Relaxed surfaces of Ho3Ru3InGa8 (Pm-3m)

Miller indices refer to the conventional cell with roughly a = 6.5 Å. A slab's termination, or an adsorbate's site, needn't be the most stable one. Unless it was free, the lattice is the bulk crystal's, which may come from another functional.

A (110) slab (24 Ga, 9 Ho, 3 In and 9 Ru atoms), relaxed in r2SCAN with the first 15 atoms held:
45
Lattice="6.3903 0 0 0 9.0372 0 0 0 27.0046" pbc="T T F"
Ru 3.195 0 12.189
Ga 1.337 1.891 12.189
Ga 5.053 1.891 12.189
Ho 0 4.519 12.189
In 3.195 4.519 12.189
Ga 1.337 7.146 12.189
Ga 5.053 7.146 12.189
Ga 1.337 0 14.08
Ga 5.053 0 14.08
Ru 0 2.259 14.448
Ho 3.195 2.259 14.448
Ru 0 6.778 14.448
Ho 3.195 6.778 14.448
Ga 1.337 4.519 14.816
Ga 5.053 4.519 14.816
In 3.195 0 7.35
Ga 1.369 2.689 7.52
Ga 5.021 2.689 7.52
Ga 1.369 6.349 7.52
Ga 5.021 6.349 7.52
Ho 0 0 7.769
Ru 3.195 4.519 7.844
Ga 1.277 4.519 9.492
Ga 5.114 4.519 9.492
Ru 0 2.255 9.942
Ho 3.195 2.288 9.92
Ho 3.195 6.75 9.92
Ru 0 6.783 9.942
Ga 1.35 0 10.309
Ga 5.04 0 10.309
In 3.195 0 16.701
Ga 1.328 2.664 16.696
Ga 5.062 2.664 16.696
Ga 1.328 6.373 16.696
Ga 5.062 6.373 16.696
Ho 0 0 16.753
Ru 3.195 4.519 16.75
Ga 1.263 4.519 18.719
Ga 5.127 4.519 18.719
Ru 0 2.215 18.827
Ru 0 6.822 18.827
Ho 3.195 2.258 18.917
Ho 3.195 6.78 18.917
Ga 1.281 0 19.471
Ga 5.109 0 19.471

A (100) slab (16 Ga, 6 Ho, 2 In and 6 Ru atoms), relaxed in r2SCAN with the first 11 atoms held:
30
Lattice="6.3903 0 0 0 6.3903 0 0 0 26.2627" pbc="T T F"
Ru 3.195 0 10.865
Ru 0 3.195 10.865
Ho 3.195 3.195 10.865
Ga 1.337 1.337 12.202
Ga 5.053 1.337 12.202
Ga 1.337 5.053 12.202
Ga 5.053 5.053 12.202
Ru 0 0 14.06
Ho 3.195 0 14.06
Ho 0 3.195 14.06
In 3.195 3.195 14.06
In 3.195 3.195 7.525
Ho 3.195 0 7.699
Ho 0 3.195 7.699
Ru 0 0 7.91
Ga 1.363 1.363 9.528
Ga 5.027 1.363 9.528
Ga 1.363 5.027 9.528
Ga 5.027 5.027 9.528
Ga 1.343 1.343 15.889
Ga 5.048 1.343 15.889
Ga 1.343 5.048 15.889
Ga 5.048 5.048 15.889
Ho 3.195 3.195 17.218
Ru 3.195 0 17.405
Ru 0 3.195 17.405
Ga 1.293 1.293 18.512
Ga 5.097 1.293 18.512
Ga 1.293 5.097 18.512
Ga 5.097 5.097 18.512

A (111) slab (48 Ga, 18 Ho, 6 In and 18 Ru atoms), relaxed in r2SCAN with the first 36 atoms held:
90
Lattice="9.0372 0 0 0 15.6529 0 0 0 26.4083" pbc="T T F"
Ho 2.259 1.304 11.359
Ho 6.778 1.304 11.359
Ho 4.519 5.218 11.359
Ho 2.259 9.131 11.359
Ho 6.778 9.131 11.359
Ho 0 13.044 11.359
Ga 1.891 4.126 12.132
Ga 7.146 4.126 12.132
Ga 0 7.401 12.132
Ga 2.627 11.952 12.132
Ga 6.41 11.952 12.132
Ga 4.519 15.228 12.132
Ga 0 0 12.733
Ga 4.519 7.826 12.733
Ru 0 2.609 13.204
In 4.519 2.609 13.204
Ru 2.259 6.522 13.204
Ru 6.778 6.522 13.204
In 0 10.435 13.204
Ru 4.519 10.435 13.204
Ru 2.259 14.349 13.204
Ru 6.778 14.349 13.204
Ga 0 5.218 13.676
Ga 4.519 13.044 13.676
Ga 1.891 1.092 14.277
Ga 7.146 1.092 14.277
Ga 4.519 5.643 14.277
Ga 2.627 8.918 14.277
Ga 6.41 8.918 14.277
Ga 0 13.469 14.277
Ho 4.519 0 15.049
Ho 2.259 3.913 15.049
Ho 6.778 3.913 15.049
Ho 0 7.826 15.049
Ho 2.259 11.74 15.049
Ho 6.778 11.74 15.049
Ho 2.345 14.384 7.928
Ho 6.631 14.459 7.913
Ho 6.875 6.545 7.965
Ga 2.579 1.676 8.405
Ga 6.564 1.754 8.364
Ga 4.376 4.843 8.44
Ga 7.02 9.535 8.419
Ga 8.993 12.607 8.363
Ga 1.818 9.397 8.461
Ga 4.509 12.8 8.932
Ga 0.144 5.149 8.994
In 4.305 7.971 9.103
In 9.031 0.35 9.184
Ru 4.509 15.636 9.446
Ru 6.732 4.031 9.512
Ru 8.94 7.863 9.524
Ru 2.183 11.796 9.526
Ru 6.798 11.802 9.525
Ru 2.315 3.914 9.585
Ga 4.566 2.584 9.822
Ga 8.997 10.463 9.884
Ga 1.925 6.377 10.417
Ga 4.505 10.772 10.439
Ga 9.009 3.016 10.456
Ga 7.189 6.301 10.692
Ga 2.693 14.111 10.659
Ga 6.344 14.123 10.651
Ga 9.019 2.134 15.742
Ga 4.509 9.95 15.721
Ga 7.176 14.613 15.762
Ga 1.945 14.539 15.937
Ga 2.568 6.735 15.979
Ga 6.47 6.737 15.988
Ga 9.013 10.465 16.547
Ga 4.548 2.574 16.574
Ru 4.516 5.181 16.821
Ru 2.228 1.404 16.876
Ru 2.261 9.204 16.87
Ru 6.712 9.228 16.898
Ru 8.939 13.053 16.881
Ru 6.814 1.322 16.973
In 4.263 13.222 17.208
In 9.027 5.48 17.326
Ga 4.518 7.671 17.411
Ga 0.197 15.549 17.454
Ga 4.276 0.434 18.031
Ga 2.68 3.846 17.962
Ga 6.334 3.881 18.001
Ga 8.974 8.311 17.956
Ga 7.143 11.565 18.043
Ga 1.759 11.722 17.985
Ho 8.986 2.558 18.466
Ho 4.418 10.359 18.452
Ho 6.765 14.535 18.506

A (210) slab (32 Ga, 12 Ho, 4 In and 12 Ru atoms), relaxed in r2SCAN with the first 22 atoms held:
60
Lattice="6.3903 0 0 0 14.2891 0 0 0 26.3057" pbc="T T F"
Ga 1.337 10.833 11.258
Ga 5.053 10.833 11.258
Ga 1.337 3.921 11.724
Ga 5.053 3.921 11.724
Ru 3.195 5.716 12.322
Ru 0 12.86 12.322
Ho 3.195 12.86 12.322
Ga 1.337 7.51 12.92
Ga 5.053 7.51 12.92
Ga 1.337 0.598 13.386
Ga 5.053 0.598 13.386
Ru 0 2.858 13.751
Ho 3.195 2.858 13.751
Ho 0 10.002 13.751
In 3.195 10.002 13.751
Ga 1.337 5.118 14.116
Ga 5.053 5.118 14.116
Ga 1.337 12.495 14.582
Ga 5.053 12.495 14.582
Ru 3.195 0 15.18
Ru 0 7.145 15.18
Ho 3.195 7.145 15.18
In 3.195 7.607 7.843
Ga 1.285 12.108 7.825
Ga 5.106 12.108 7.825
Ho 3.195 0.078 8.115
Ru 0 0.037 8.223
Ga 1.261 2.371 8.239
Ga 5.129 2.371 8.239
Ho 0 6.883 8.178
Ga 1.322 9.615 8.762
Ga 5.068 9.615 8.762
Ho 3.195 4.359 9.388
Ru 3.195 11.464 9.385
Ru 0 4.287 9.501
Ga 1.351 13.269 10.147
Ga 5.04 13.269 10.147
Ga 1.369 6.32 10.57
Ga 5.022 6.32 10.57
Ho 0 1.458 10.847
In 3.195 1.5 10.898
Ru 0 8.586 10.92
Ho 3.195 8.62 10.942
Ga 1.31 1.781 15.713
Ga 5.08 1.781 15.713
Ga 1.317 9.12 16.182
Ga 5.073 9.12 16.182
Ru 0 11.389 16.617
Ho 3.195 11.37 16.598
Ho 0 4.297 16.665
Ga 1.287 13.589 17.086
Ga 5.104 13.589 17.086
In 3.195 4.596 17.251
Ga 1.361 6.844 17.581
Ga 5.029 6.844 17.581
Ru 0 1.355 17.756
Ho 3.195 1.405 17.85
Ru 3.195 8.698 17.893
Ga 1.269 10.086 18.601
Ga 5.121 10.086 18.601
